Relaxed structures from a DFT study of a Si vacancy near the interface of SiO2 on 4H-SiC(11-20)

They can include metastable forms and reference structures, such as a clean host or a free molecule. Learned potentials proposed many of the starting structures, and made any amorphous part.

A periodic cell (C80H4O57Si105, charge -2), relaxed in r2SCAN:
246
Lattice="10.6618 0 0 0 10.0772 0 0.455 0.5969 26.1351" pbc="T T T"
C 8.135 2.082 0.52
Si 2.854 0.127 0.649
C 2.855 2.055 0.594
C 6.472 9.474 0.643
Si 8.164 0.177 0.725
Si 4.614 5.161 0.743
C 4.616 7.051 0.692
C 10.115 7.194 0.734
Si 6.408 7.583 0.732
Si 1.054 2.615 0.789
Si 6.355 2.678 0.779
C 0.973 4.511 0.788
C 6.37 4.55 0.813
Si 9.959 5.327 0.797
C 1.132 9.489 0.764
Si 1.242 7.645 0.917
Si 9.049 2.707 2.145
Si 0.163 0.148 2.237
Si 5.493 0.088 2.203
C 5.482 1.974 2.246
Si 3.735 2.644 2.201
C 3.717 4.532 2.248
Si 9.101 7.737 2.241
C 3.716 9.584 2.215
C 9.054 9.631 2.232
C 0.15 2.034 2.267
C 9.062 4.589 2.266
Si 1.952 5.149 2.306
Si 7.275 5.171 2.326
C 7.348 7.045 2.266
Si 3.824 7.687 2.321
C 2.063 7.018 2.4
C 2.819 2.048 3.746
C 8.151 2.071 3.7
Si 2.838 0.151 3.765
Si 8.144 0.188 3.764
Si 6.358 2.618 3.78
Si 1.039 2.678 3.803
C 6.336 4.463 3.766
C 1.044 4.554 3.82
Si 4.62 5.188 3.8
Si 9.931 5.204 3.813
C 9.988 7.097 3.761
Si 1.096 7.709 3.848
C 1.063 9.602 3.773
C 6.398 9.572 3.755
C 4.752 7.081 3.853
Si 6.704 7.633 3.989
Si 8.926 7.837 5.145
Si 0.152 0.192 5.31
C 5.475 2.008 5.329
C 0.14 2.076 5.319
Si 3.707 2.677 5.307
Si 9.005 2.689 5.282
C 3.708 4.578 5.333
C 9.004 4.569 5.305
Si 1.934 5.206 5.348
Si 7.181 5.222 5.261
C 3.704 9.606 5.308
C 9.059 9.697 5.296
Si 5.498 10.171 5.314
C 1.981 7.099 5.379
Si 3.799 7.722 5.356
Si 2.789 0.175 6.841
C 8.094 2.05 6.826
C 2.781 2.074 6.832
C 6.337 4.567 6.842
Si 9.86 5.242 6.818
C 9.805 7.138 6.76
Si 0.979 7.74 6.838
C 1.009 9.629 6.848
Si 8.086 10.213 6.825
Si 1.005 2.713 6.854
Si 6.329 2.688 6.853
C 0.994 4.601 6.863
Si 4.615 5.269 6.862
C 4.71 7.191 6.922
C 6.323 9.464 6.88
C 5.995 7.991 7.446
Si 7.188 5.276 8.332
C 7.11 7.192 8.274
Si 8.919 7.754 8.304
C 5.429 2.059 8.393
C 10.757 2.089 8.393
Si 3.669 2.708 8.366
Si 8.973 2.712 8.36
C 3.664 4.607 8.38
C 8.974 4.612 8.364
Si 1.885 5.24 8.389
C 1.864 7.129 8.387
Si 3.697 7.768 8.378
C 3.637 9.643 8.391
C 8.985 9.637 8.372
Si 5.437 10.188 8.371
Si 10.758 10.266 8.373
Si 6.279 7.784 9.828
C 2.75 2.087 9.903
C 8.087 2.092 9.913
Si 0.977 2.716 9.934
Si 6.306 2.714 9.91
C 0.986 4.602 9.933
C 6.324 4.612 9.909
Si 4.544 5.232 9.918
Si 9.866 5.236 9.889
C 4.527 7.113 9.922
C 9.838 7.128 9.873
Si 0.966 7.751 9.9
C 0.97 9.645 9.93
C 6.318 9.658 9.942
Si 2.75 10.269 9.908
Si 8.084 10.271 9.903
Si 3.629 2.704 11.427
Si 8.963 2.718 11.444
C 8.991 4.605 11.441
Si 7.211 5.246 11.434
C 7.22 7.135 11.421
Si 3.651 7.736 11.422
Si 8.984 7.757 11.422
C 8.968 9.646 11.448
Si 5.407 10.28 11.447
C 5.406 2.097 11.478
C 10.733 2.104 11.507
C 3.651 4.583 11.463
Si 1.884 5.234 11.461
C 1.869 7.129 11.45
C 3.636 9.629 11.46
Si 10.74 10.279 11.463
C 2.695 2.057 12.918
Si 9.904 5.255 12.948
C 4.599 7.06 12.904
Si 6.339 7.761 12.927
C 8.043 2.071 12.99
Si 0.977 2.747 13.05
Si 6.289 2.715 13.024
C 1.037 4.645 13.046
C 6.336 4.597 13.009
Si 4.554 5.184 12.993
C 9.903 7.137 12.985
Si 1.022 7.767 12.995
C 0.957 9.643 13.011
C 6.263 9.654 12.992
Si 8.043 10.248 12.972
Si 2.725 10.254 12.986
Si 3.527 2.615 14.435
Si 8.932 2.752 14.433
Si 3.817 7.703 14.397
C 8.993 4.633 14.47
Si 7.241 5.326 14.479
C 2.03 7.23 14.529
C 7.216 7.186 14.493
Si 8.975 7.725 14.504
C 3.681 9.545 14.484
C 8.947 9.581 14.461
Si 10.657 10.236 14.507
C 5.316 2.062 14.563
C 10.678 2.058 14.581
C 3.682 4.521 14.595
Si 1.947 5.349 14.588
Si 5.411 10.243 14.574
H 8.451 9.953 15.365
H 2.839 2.104 15.637
O 4.717 7.288 15.745
O 0.917 5.082 15.825
O 9.657 6.95 15.842
O 3.017 9.5 15.816
O 6.157 9.49 15.845
O 5.437 2.716 15.882
O 6.397 5.033 15.855
Si 9.97 5.34 15.897
O 0.517 9.486 15.872
O 8.415 2.365 15.968
O 0.304 2.455 15.992
Si 4.952 4.306 15.982
Si 6.258 7.841 15.962
Si 1.743 8.427 15.952
Si 9.652 2.835 16.934
O 9.562 4.455 17.214
O 1.644 7.622 17.348
O 4.346 4.625 17.441
O 6.913 7.507 17.426
O 9.672 2.098 18.342
Si 1.744 7.789 18.944
Si 7.168 8.12 18.913
Si 4.561 4.271 18.991
O 8.62 8.861 18.974
O 3.327 8.024 19.212
O 5.872 9.066 19.175
O 4.016 2.799 19.29
O 6.128 4.307 19.363
O 0.648 8.915 19.364
O 3.707 10.418 19.627
O 1.421 6.47 19.84
Si 9.327 2.116 19.914
O 3.763 5.305 19.919
Si 4.415 9.015 19.869
Si 9.846 9.2 20.004
O 7.207 7.07 20.137
O 7.775 2.442 20.166
Si 3.319 1.737 20.258
O 1.73 1.997 20.26
O 9.703 0.659 20.449
O 10.183 3.198 20.748
Si 6.883 3.686 20.657
Si 2.481 5.703 20.811
Si 1.007 2.973 21.329
O 7.755 4.859 21.323
O 1.752 4.403 21.413
O 9.744 8.397 21.39
O 4.596 8.641 21.428
Si 7.194 6.346 21.588
O 3.751 1.763 21.808
O 5.821 3.232 21.76
O 3.035 6.611 22.037
O 5.673 6.352 22.153
Si 4.431 7.362 22.412
Si 5.029 2.189 22.691
O 8.135 6.994 22.725
O 1.049 2.283 22.797
Si 9.018 8.343 22.833
O 5.932 0.907 23.004
O 8.017 9.566 23.126
O 8.104 2.006 23.931
O 4.46 7.876 23.932
Si 7.225 0.639 23.951
O 4.556 2.89 24.045
O 10.071 3.736 24.043
O 10.173 8.266 23.964
Si 0.892 3.112 24.185
O 2.26 3.999 24.342
O 7.638 4.545 24.43
Si 8.675 3.278 24.767
Si 3.669 3.648 25.152
Si 4.033 8.328 25.426
Si 10.357 8.952 25.422
O 6.522 10.415 25.398
O 4.351 5.079 25.541
Si 7.81 5.76 25.531
O 7.511 7.388 25.506
O 1.02 9.933 25.529
O 3.928 9.967 25.499
O 9.196 10.086 25.524
O 0.793 2.432 25.648
H 6.055 2.847 25.734
O 9.424 5.612 25.684
O 2.542 7.72 25.725
H 1.955 5.507 26.055

A periodic cell (C80H4O57Si105, charge -2), relaxed in r2SCAN:
246
Lattice="10.6618 0 0 0 10.0772 0 0.455 0.5969 26.1351" pbc="T T T"
C 8.065 2.147 0.536
Si 2.763 0.183 0.629
C 2.783 2.108 0.589
C 6.375 9.551 0.627
Si 8.075 0.24 0.735
Si 4.528 5.221 0.739
C 4.503 7.109 0.661
Si 6.303 7.652 0.695
Si 0.979 2.667 0.79
Si 6.289 2.76 0.792
C 0.888 4.561 0.792
C 6.295 4.63 0.84
Si 9.874 5.384 0.818
C 9.998 7.254 0.766
C 1.044 9.545 0.765
Si 1.125 7.7 0.908
Si 0.086 0.199 2.243
Si 5.409 0.186 2.176
Si 3.658 2.701 2.201
Si 8.982 2.765 2.166
C 3.639 4.58 2.246
C 7.212 7.145 2.245
C 3.631 9.65 2.194
C 8.977 9.69 2.237
C 0.081 2.086 2.274
C 5.423 2.076 2.269
C 8.983 4.655 2.293
Si 1.866 5.193 2.311
Si 7.203 5.271 2.347
Si 3.667 7.742 2.262
Si 8.979 7.8 2.275
C 1.923 7.064 2.387
C 2.756 2.095 3.745
C 8.1 2.122 3.736
C 6.327 9.663 3.704
Si 2.759 0.201 3.76
Si 8.088 0.226 3.776
Si 0.976 2.713 3.815
Si 6.313 2.718 3.815
C 0.974 4.594 3.835
C 6.314 4.617 3.849
Si 4.538 5.234 3.797
Si 9.861 5.247 3.846
C 4.551 7.119 3.755
C 9.832 7.146 3.834
C 0.985 9.638 3.771
Si 0.974 7.747 3.86
Si 6.292 7.796 3.86
Si 5.441 0.124 5.291
Si 0.102 0.191 5.33
C 0.097 2.088 5.341
C 5.434 2.068 5.321
Si 3.671 2.713 5.307
Si 8.977 2.723 5.321
C 3.661 4.612 5.333
Si 3.71 7.776 5.307
C 3.643 9.652 5.278
C 8.985 9.651 5.309
C 8.97 4.621 5.364
Si 1.883 5.243 5.359
Si 7.185 5.285 5.408
C 1.874 7.131 5.363
C 7.118 7.2 5.424
Si 8.923 7.766 5.4
C 5.994 8.003 6.228
Si 2.791 0.178 6.833
C 2.779 2.078 6.837
C 4.708 7.196 6.762
C 6.323 9.482 6.778
C 8.093 2.059 6.851
Si 1.005 2.718 6.876
Si 6.329 2.698 6.863
C 0.993 4.606 6.885
C 6.337 4.583 6.904
Si 9.86 5.249 6.908
Si 4.612 5.275 6.852
C 9.818 7.144 6.942
Si 0.987 7.745 6.9
C 1.013 9.634 6.854
Si 8.087 10.221 6.856
Si 3.795 7.721 8.334
Si 5.496 10.173 8.346
Si 0.151 0.201 8.39
C 5.469 2.014 8.382
C 10.798 2.09 8.416
Si 3.702 2.679 8.364
Si 8.998 2.693 8.399
C 3.708 4.576 8.379
C 8.997 4.584 8.426
Si 1.936 5.212 8.401
C 1.979 7.104 8.373
C 3.701 9.606 8.36
C 9.065 9.696 8.379
Si 7.168 5.227 8.499
Si 8.951 7.838 8.546
Si 6.704 7.577 9.663
C 4.72 7.068 9.829
C 2.812 2.043 9.9
C 8.136 2.043 9.944
Si 6.349 2.616 9.945
Si 1.041 2.686 9.947
C 1.055 4.567 9.947
Si 4.619 5.185 9.917
Si 9.938 5.202 9.924
C 10.004 7.088 9.945
Si 1.096 7.717 9.914
C 1.05 9.614 9.923
C 6.392 9.552 9.875
Si 2.829 10.223 9.9
Si 8.139 10.231 9.907
C 6.342 4.457 9.997
Si 3.705 2.644 11.426
C 7.362 7.03 11.396
C 2.007 7.08 11.441
Si 3.806 7.676 11.359
C 3.72 9.562 11.434
C 9.046 9.589 11.448
Si 5.49 10.174 11.409
C 5.464 1.99 11.493
C 10.804 2.053 11.514
Si 9.032 2.662 11.459
C 3.724 4.529 11.46
C 9.071 4.541 11.464
Si 7.285 5.146 11.459
Si 1.968 5.189 11.468
Si 9.107 7.696 11.453
Si 10.818 10.23 11.461
C 2.768 1.997 12.912
C 4.708 6.996 12.869
Si 6.444 7.689 12.883
C 8.116 2.007 12.998
Si 6.357 2.635 13.025
C 6.412 4.517 13.032
C 1.118 4.591 13.05
Si 4.639 5.121 12.984
Si 9.988 5.199 12.963
C 10.017 7.08 13.009
Si 1.135 7.711 12.987
C 1.044 9.587 13.002
C 6.354 9.577 12.964
Si 2.813 10.192 12.963
Si 8.126 10.185 12.97
Si 1.053 2.693 13.055
Si 3.603 2.556 14.428
Si 9.005 2.695 14.434
Si 3.911 7.64 14.359
C 9.076 4.574 14.481
Si 7.323 5.259 14.488
C 7.311 7.118 14.469
C 2.129 7.17 14.522
Si 9.07 7.666 14.513
C 3.769 9.479 14.458
C 9.031 9.521 14.462
Si 5.495 10.175 14.547
Si 10.74 10.181 14.497
C 5.387 1.994 14.56
C 10.75 2.001 14.587
C 3.763 4.463 14.584
Si 2.031 5.291 14.588
H 8.539 9.9 15.365
H 2.908 2.058 15.633
O 4.804 7.223 15.711
O 1.001 5.029 15.828
O 3.11 9.446 15.793
O 6.243 9.426 15.818
O 5.517 2.66 15.874
O 6.475 4.984 15.869
Si 10.053 5.283 15.906
O 9.732 6.892 15.862
Si 6.34 7.778 15.933
Si 1.834 8.377 15.934
O 0.609 9.436 15.857
O 8.474 2.313 15.964
O 0.364 2.39 16.008
Si 5.028 4.252 15.97
Si 9.704 2.78 16.935
O 9.641 4.399 17.223
O 1.687 7.595 17.34
O 4.389 4.587 17.413
O 6.963 7.457 17.416
O 9.665 2.05 18.348
Si 1.718 7.794 18.933
Si 7.161 8.093 18.9
Si 4.559 4.292 18.977
O 8.594 8.864 18.988
O 5.852 9.024 19.13
O 3.279 8.078 19.241
O 3.941 2.862 19.323
O 0.606 8.906 19.344
O 6.122 4.299 19.366
O 3.78 10.471 19.624
O 1.398 6.467 19.819
Si 9.314 2.113 19.916
O 3.778 5.38 19.862
Si 4.414 9.032 19.859
Si 9.821 9.206 20.011
O 7.184 7.06 20.141
O 7.767 2.451 20.189
Si 3.297 1.752 20.267
O 1.696 1.938 20.277
O 9.683 0.661 20.474
O 10.179 3.215 20.719
Si 6.866 3.693 20.671
Si 2.483 5.71 20.766
Si 0.996 2.973 21.309
O 1.794 4.377 21.348
O 7.724 4.867 21.355
O 9.721 8.409 21.405
O 4.6 8.656 21.419
Si 7.159 6.356 21.6
O 3.7 1.789 21.827
O 5.779 3.254 21.757
O 3.008 6.619 22.005
O 5.64 6.368 22.175
Si 4.392 7.381 22.398
Si 4.98 2.225 22.696
O 8.088 7.028 22.733
O 0.988 2.333 22.801
Si 8.969 8.378 22.834
O 5.889 0.946 22.997
O 7.976 9.613 23.12
Si 7.181 0.688 23.945
O 8.051 2.063 23.938
O 4.358 7.911 23.913
O 4.503 2.935 24.047
O 10.098 8.303 23.99
O 10.005 3.803 24.052
Si 0.825 3.169 24.181
O 2.195 4.052 24.338
O 7.56 4.598 24.453
Si 8.611 3.338 24.777
Si 3.603 3.695 25.145
Si 3.917 8.375 25.396
Si 10.252 9.004 25.44
O 6.443 10.49 25.383
O 4.285 5.125 25.537
Si 7.726 5.825 25.541
O 7.403 7.447 25.475
O 0.913 9.987 25.539
O 3.826 10.016 25.476
O 9.095 10.143 25.529
O 0.724 2.486 25.645
O 9.339 5.676 25.704
O 2.423 7.776 25.712
H 5.985 2.921 25.753
H 1.869 5.56 26.06

A periodic cell (C80H4O57Si105, charge +1, net moment 1 μB), relaxed in r2SCAN:
246
Lattice="10.6618 0 0 0 10.0772 0 0.455 0.5969 26.1351" pbc="T T T"
C 8.126 2.091 0.517
Si 2.831 0.141 0.621
C 2.85 2.061 0.589
Si 6.37 7.605 0.646
C 6.445 9.498 0.613
Si 8.146 0.193 0.702
Si 4.598 5.169 0.716
C 4.584 7.06 0.67
C 10.093 7.2 0.73
Si 1.046 2.615 0.76
Si 6.353 2.697 0.76
C 0.964 4.513 0.776
C 6.362 4.571 0.802
Si 9.952 5.332 0.766
C 1.113 9.495 0.756
Si 1.215 7.652 0.89
Si 9.043 2.705 2.12
Si 5.468 0.119 2.163
Si 0.148 0.156 2.217
Si 3.716 2.65 2.186
C 3.714 4.537 2.244
C 7.319 7.077 2.206
Si 9.092 7.756 2.205
C 3.697 9.6 2.209
C 9.035 9.639 2.226
C 0.141 2.039 2.257
C 5.484 2.011 2.261
C 9.055 4.596 2.255
Si 1.94 5.144 2.286
Si 7.281 5.192 2.279
Si 3.764 7.701 2.26
C 2.028 7.017 2.385
Si 8.142 0.178 3.748
C 2.81 2.054 3.747
C 8.147 2.067 3.709
Si 6.442 7.7 3.727
Si 2.816 0.162 3.756
Si 6.366 2.641 3.785
Si 1.025 2.665 3.792
C 1.043 4.549 3.819
C 6.368 4.556 3.792
Si 4.593 5.182 3.787
Si 9.943 5.186 3.784
C 4.678 7.082 3.816
C 9.95 7.089 3.762
Si 1.087 7.712 3.834
C 1.039 9.598 3.769
C 6.386 9.575 3.755
Si 0.131 0.15 5.31
C 0.12 2.046 5.321
C 5.478 2.021 5.327
Si 3.696 2.679 5.306
Si 9.009 2.66 5.287
C 3.714 4.589 5.333
C 9.036 4.573 5.314
Si 7.272 5.148 5.292
Si 1.931 5.199 5.347
Si 9.048 7.713 5.257
C 3.688 9.615 5.303
C 8.981 9.588 5.297
Si 5.472 10.179 5.327
C 1.972 7.097 5.375
Si 3.771 7.743 5.355
Si 2.786 0.179 6.848
C 8.099 2.036 6.828
C 2.784 2.074 6.834
Si 6.345 2.689 6.848
C 6.368 4.617 6.829
C 9.859 7.106 6.824
Si 1.004 2.691 6.865
C 1.015 4.582 6.867
Si 9.902 5.209 6.862
Si 4.616 5.271 6.866
C 4.75 7.212 6.909
Si 1.018 7.738 6.863
C 6.305 9.439 6.899
C 1.004 9.621 6.852
Si 8.081 10.193 6.857
C 6.135 7.901 7.211
C 7.093 7.221 8.258
C 5.447 2.091 8.384
C 10.763 2.087 8.401
Si 3.666 2.715 8.376
Si 8.982 2.703 8.384
C 3.689 4.613 8.379
C 8.982 4.611 8.377
Si 1.903 5.225 8.405
Si 7.204 5.281 8.365
C 1.895 7.12 8.393
Si 3.68 7.764 8.403
Si 8.943 7.764 8.352
C 3.655 9.643 8.394
C 8.992 9.637 8.384
Si 5.43 10.26 8.403
Si 10.766 10.268 8.396
C 2.766 2.091 9.902
C 8.096 2.091 9.923
Si 6.325 2.723 9.938
C 1.004 4.604 9.937
C 6.339 4.62 9.913
Si 4.559 5.237 9.938
Si 9.884 5.232 9.918
C 4.552 7.129 9.92
C 9.856 7.127 9.886
Si 0.987 7.754 9.926
Si 6.315 7.773 9.92
C 0.982 9.646 9.934
C 6.315 9.654 9.935
Si 2.76 10.274 9.933
Si 8.095 10.274 9.929
Si 0.989 2.716 9.954
Si 3.642 2.711 11.444
C 7.247 7.133 11.429
Si 3.663 7.744 11.446
C 5.421 2.103 11.479
C 10.75 2.107 11.512
Si 8.98 2.718 11.469
C 3.668 4.592 11.464
C 9.008 4.606 11.451
Si 1.899 5.237 11.483
Si 7.231 5.237 11.461
C 1.885 7.131 11.456
Si 9.015 7.763 11.455
C 3.647 9.635 11.466
C 8.979 9.649 11.457
Si 5.412 10.287 11.473
Si 10.754 10.284 11.485
C 2.711 2.064 12.92
C 4.615 7.065 12.908
C 8.06 2.076 12.997
Si 6.306 2.719 13.044
C 6.352 4.602 13.014
Si 4.569 5.188 13.015
Si 9.922 5.258 12.974
C 9.92 7.141 12.997
Si 1.039 7.771 13.019
Si 6.35 7.768 12.956
C 0.969 9.647 13.017
C 6.276 9.659 12.996
Si 2.735 10.262 13.006
Si 8.055 10.255 12.997
Si 0.993 2.752 13.071
C 1.053 4.649 13.052
Si 3.828 7.708 14.413
Si 3.542 2.621 14.451
Si 8.948 2.757 14.451
C 9.009 4.637 14.48
Si 7.26 5.328 14.499
C 2.044 7.233 14.536
C 7.231 7.187 14.499
Si 8.99 7.729 14.531
C 3.692 9.55 14.494
C 8.96 9.584 14.474
Si 10.67 10.243 14.527
C 5.332 2.067 14.572
C 10.695 2.062 14.593
C 3.698 4.525 14.6
Si 1.964 5.353 14.609
Si 5.421 10.248 14.596
H 8.466 9.958 15.38
H 2.841 2.101 15.64
O 4.732 7.284 15.744
O 0.931 5.079 15.832
O 3.032 9.499 15.821
O 6.174 9.488 15.847
O 5.443 2.718 15.885
O 6.408 5.032 15.86
Si 9.986 5.338 15.924
O 9.674 6.949 15.851
O 0.532 9.486 15.877
O 8.425 2.362 15.971
O 0.313 2.459 15.997
Si 4.962 4.31 16.004
Si 6.269 7.84 15.983
Si 1.756 8.427 15.976
Si 9.659 2.826 16.953
O 9.569 4.448 17.225
O 4.339 4.631 17.446
O 6.926 7.497 17.43
O 1.648 7.61 17.354
O 9.675 2.078 18.348
Si 7.166 8.125 18.921
Si 4.552 4.261 18.999
Si 1.74 7.78 18.957
O 8.617 8.863 18.968
O 3.327 7.999 19.215
O 5.862 9.064 19.157
O 4.042 2.771 19.27
O 6.12 4.325 19.365
O 0.648 8.913 19.362
O 3.673 10.398 19.633
O 1.403 6.463 19.847
Si 9.313 2.102 19.919
O 3.731 5.267 19.933
Si 4.408 9.007 19.858
Si 9.845 9.198 19.996
Si 3.307 1.734 20.236
O 1.723 2.024 20.235
O 7.759 2.433 20.154
O 7.202 7.082 20.151
O 9.694 0.65 20.465
Si 6.881 3.686 20.645
O 10.16 3.191 20.755
Si 2.456 5.692 20.819
Si 0.99 2.977 21.314
O 7.757 4.851 21.324
O 1.716 4.41 21.45
O 9.733 8.383 21.381
O 4.607 8.633 21.42
Si 7.189 6.334 21.584
O 3.728 1.777 21.797
O 5.824 3.237 21.761
O 3.026 6.604 22.04
O 5.672 6.335 22.165
Si 4.427 7.349 22.383
Si 5.013 2.191 22.659
O 8.126 6.973 22.743
O 1.031 2.27 22.787
Si 9.006 8.325 22.811
O 5.91 0.901 22.984
O 8.008 9.547 23.143
Si 7.202 0.635 23.911
O 8.098 1.993 23.929
O 4.45 7.869 23.917
O 4.56 2.872 24.045
O 10.159 8.252 23.959
O 10.066 3.75 24.055
Si 0.883 3.103 24.159
O 2.245 3.997 24.351
O 7.613 4.531 24.428
Si 8.666 3.273 24.73
Si 3.663 3.645 25.118
Si 3.998 8.33 25.378
Si 10.344 8.956 25.39
O 6.498 10.446 25.384
O 4.339 5.075 25.537
Si 7.793 5.77 25.484
O 7.473 7.395 25.461
O 1.011 9.929 25.525
O 3.906 9.968 25.493
O 9.189 10.085 25.532
O 0.784 2.425 25.637
H 6.03 2.849 25.741
O 9.402 5.637 25.672
O 2.515 7.716 25.716
H 1.948 5.505 26.041

A periodic cell (C80H4O57Si105, charge +1, net moment 1 μB), relaxed in r2SCAN:
246
Lattice="10.6618 0 0 0 10.0772 0 0.455 0.5969 26.1351" pbc="T T T"
C 8.103 2.12 0.536
Si 2.803 0.163 0.626
C 2.826 2.084 0.593
Si 8.124 0.22 0.73
Si 4.572 5.195 0.727
C 4.551 7.085 0.678
Si 6.343 7.628 0.709
C 6.427 9.52 0.65
Si 1.021 2.64 0.768
Si 6.332 2.732 0.776
C 0.933 4.537 0.788
C 6.339 4.606 0.834
Si 9.922 5.36 0.794
C 10.044 7.229 0.765
C 1.085 9.518 0.77
Si 1.171 7.675 0.902
Si 9.023 2.738 2.136
Si 0.129 0.179 2.235
Si 5.443 0.156 2.186
Si 3.696 2.674 2.188
C 3.684 4.557 2.25
C 3.673 9.621 2.213
C 5.461 2.041 2.271
C 0.121 2.062 2.268
C 9.028 4.628 2.28
Si 1.91 5.168 2.294
Si 7.252 5.231 2.325
C 7.269 7.118 2.296
Si 3.714 7.716 2.262
Si 9.047 7.778 2.263
C 9.016 9.664 2.252
C 1.973 7.039 2.394
C 8.133 2.094 3.726
Si 2.808 0.174 3.758
Si 8.128 0.205 3.767
C 2.793 2.062 3.75
Si 1.009 2.687 3.797
Si 6.357 2.696 3.779
C 1.017 4.571 3.83
C 6.349 4.578 3.826
Si 4.578 5.202 3.785
Si 9.907 5.22 3.817
C 4.612 7.101 3.782
C 9.891 7.124 3.832
C 1.027 9.612 3.79
C 6.364 9.617 3.783
Si 1.042 7.721 3.856
Si 6.365 7.728 3.852
Si 0.124 0.174 5.324
Si 5.461 0.229 5.28
C 0.12 2.062 5.33
C 5.462 2.08 5.32
Si 3.673 2.696 5.297
Si 9.016 2.706 5.284
C 3.693 4.579 5.324
C 9.015 4.586 5.338
Si 1.922 5.209 5.346
Si 3.777 7.717 5.337
C 3.726 9.612 5.326
C 8.97 9.624 5.324
Si 7.233 5.196 5.359
C 1.974 7.106 5.376
Si 8.975 7.728 5.375
C 7.15 7.116 5.508
Si 2.797 0.176 6.836
Si 8.124 0.23 6.842
C 2.79 2.065 6.833
C 8.121 2.085 6.838
C 4.809 7.11 6.843
Si 1.011 2.693 6.863
Si 6.348 2.695 6.856
C 6.354 4.543 6.868
C 1.025 4.578 6.872
Si 4.604 5.193 6.855
Si 9.915 5.211 6.863
C 9.932 7.107 6.855
C 6.367 7.376 6.851
Si 1.048 7.729 6.871
C 1.02 9.618 6.851
C 7.146 7.108 8.192
Si 8.976 7.721 8.334
C 3.721 9.61 8.342
Si 5.457 0.227 8.387
C 5.457 2.08 8.389
C 10.781 2.066 8.401
Si 3.67 2.696 8.371
Si 9.013 2.701 8.394
C 3.696 4.578 8.386
C 9.019 4.582 8.387
Si 1.924 5.211 8.4
Si 7.237 5.193 8.378
C 1.968 7.108 8.376
Si 3.771 7.716 8.351
C 8.971 9.616 8.359
Si 10.782 10.254 8.377
Si 6.353 7.718 9.836
C 2.787 2.058 9.894
C 8.119 2.067 9.92
Si 1.011 2.694 9.949
Si 6.351 2.696 9.943
C 1.03 4.583 9.934
C 6.36 4.578 9.924
Si 4.585 5.203 9.927
Si 9.914 5.213 9.915
C 4.593 7.096 9.896
C 9.9 7.11 9.876
Si 1.037 7.728 9.905
C 1.012 9.621 9.908
C 6.354 9.613 9.865
Si 2.797 10.246 9.907
Si 8.125 10.253 9.915
Si 3.667 2.683 11.434
C 9.036 4.582 11.446
C 1.92 7.107 11.443
C 7.28 7.109 11.378
Si 3.699 7.712 11.42
Si 9.051 7.737 11.435
C 3.676 9.603 11.437
C 9.01 9.624 11.437
Si 5.436 10.255 11.438
C 5.445 2.066 11.469
C 10.776 2.082 11.505
Si 9.007 2.696 11.464
C 3.695 4.564 11.456
Si 1.928 5.212 11.476
Si 7.26 5.21 11.452
Si 10.787 10.261 11.468
C 2.738 2.037 12.909
C 4.646 7.038 12.885
Si 6.383 7.737 12.918
C 8.087 2.05 12.988
Si 6.334 2.691 13.033
C 1.082 4.625 13.045
C 6.38 4.574 13.005
Si 4.597 5.16 13.004
Si 9.951 5.233 12.967
C 9.95 7.116 12.982
Si 1.071 7.745 13.005
C 0.999 9.622 12.999
C 6.308 9.629 12.957
Si 2.764 10.236 12.985
Si 8.087 10.23 12.977
Si 1.02 2.728 13.064
Si 3.57 2.596 14.44
Si 8.975 2.733 14.443
Si 3.858 7.681 14.392
C 9.037 4.612 14.471
Si 7.288 5.301 14.487
C 2.074 7.209 14.524
C 7.261 7.161 14.47
Si 9.019 7.704 14.513
C 3.722 9.522 14.469
C 8.988 9.559 14.455
Si 10.698 10.22 14.51
C 5.359 2.041 14.556
C 10.721 2.039 14.585
C 3.726 4.5 14.589
Si 1.993 5.329 14.601
Si 5.449 10.221 14.567
H 8.495 9.935 15.36
H 2.869 2.076 15.629
O 4.762 7.261 15.722
O 6.437 5.01 15.849
O 0.958 5.057 15.824
O 9.699 6.927 15.836
O 3.063 9.478 15.796
O 6.208 9.462 15.812
O 5.474 2.692 15.87
Si 10.012 5.315 15.914
O 0.562 9.465 15.857
O 8.447 2.34 15.96
O 0.334 2.433 15.991
Si 4.992 4.285 15.996
Si 6.3 7.815 15.961
Si 1.786 8.407 15.963
Si 9.678 2.804 16.947
O 9.593 4.427 17.214
O 1.659 7.606 17.348
O 4.366 4.613 17.432
O 6.95 7.48 17.413
O 9.679 2.063 18.344
Si 7.168 8.1 18.916
Si 4.554 4.285 18.999
Si 1.726 7.787 18.953
O 8.609 8.854 18.976
O 5.858 9.028 19.139
O 3.299 8.047 19.221
O 3.971 2.833 19.303
O 6.121 4.309 19.369
O 0.623 8.907 19.358
O 3.752 10.443 19.622
O 1.4 6.462 19.836
Si 9.318 2.106 19.918
O 3.765 5.348 19.898
Si 4.413 9.018 19.859
Si 9.829 9.198 20.01
O 7.2 7.06 20.148
O 7.768 2.443 20.159
Si 3.302 1.74 20.255
O 1.705 1.957 20.261
O 9.684 0.653 20.469
O 10.175 3.201 20.737
Si 6.878 3.684 20.658
Si 2.472 5.701 20.797
Si 0.998 2.966 21.308
O 1.773 4.38 21.393
O 7.74 4.851 21.35
O 9.715 8.399 21.403
O 4.601 8.641 21.42
Si 7.174 6.338 21.598
O 3.712 1.779 21.817
O 5.814 3.222 21.762
O 3.013 6.609 22.032
O 5.654 6.347 22.173
Si 4.409 7.361 22.389
Si 4.996 2.198 22.679
O 1.014 2.299 22.797
O 8.1 6.995 22.754
Si 8.981 8.345 22.832
O 5.882 0.908 23.025
O 7.985 9.57 23.166
Si 7.181 0.654 23.948
O 4.412 7.885 23.921
O 8.063 2.021 23.954
O 4.539 2.907 24.049
O 10.125 8.27 23.988
O 10.037 3.77 24.06
Si 0.857 3.131 24.168
O 2.219 4.026 24.357
O 7.588 4.565 24.457
Si 8.639 3.303 24.751
Si 3.639 3.674 25.124
Si 3.965 8.349 25.386
Si 10.3 8.977 25.42
O 6.475 10.468 25.423
O 4.318 5.1 25.546
Si 7.774 5.8 25.521
O 7.469 7.429 25.522
O 0.972 9.948 25.545
O 3.873 9.989 25.496
O 0.76 2.45 25.644
O 9.155 10.119 25.55
O 9.384 5.652 25.692
O 2.479 7.741 25.729
H 6.011 2.891 25.753
H 1.913 5.532 26.052
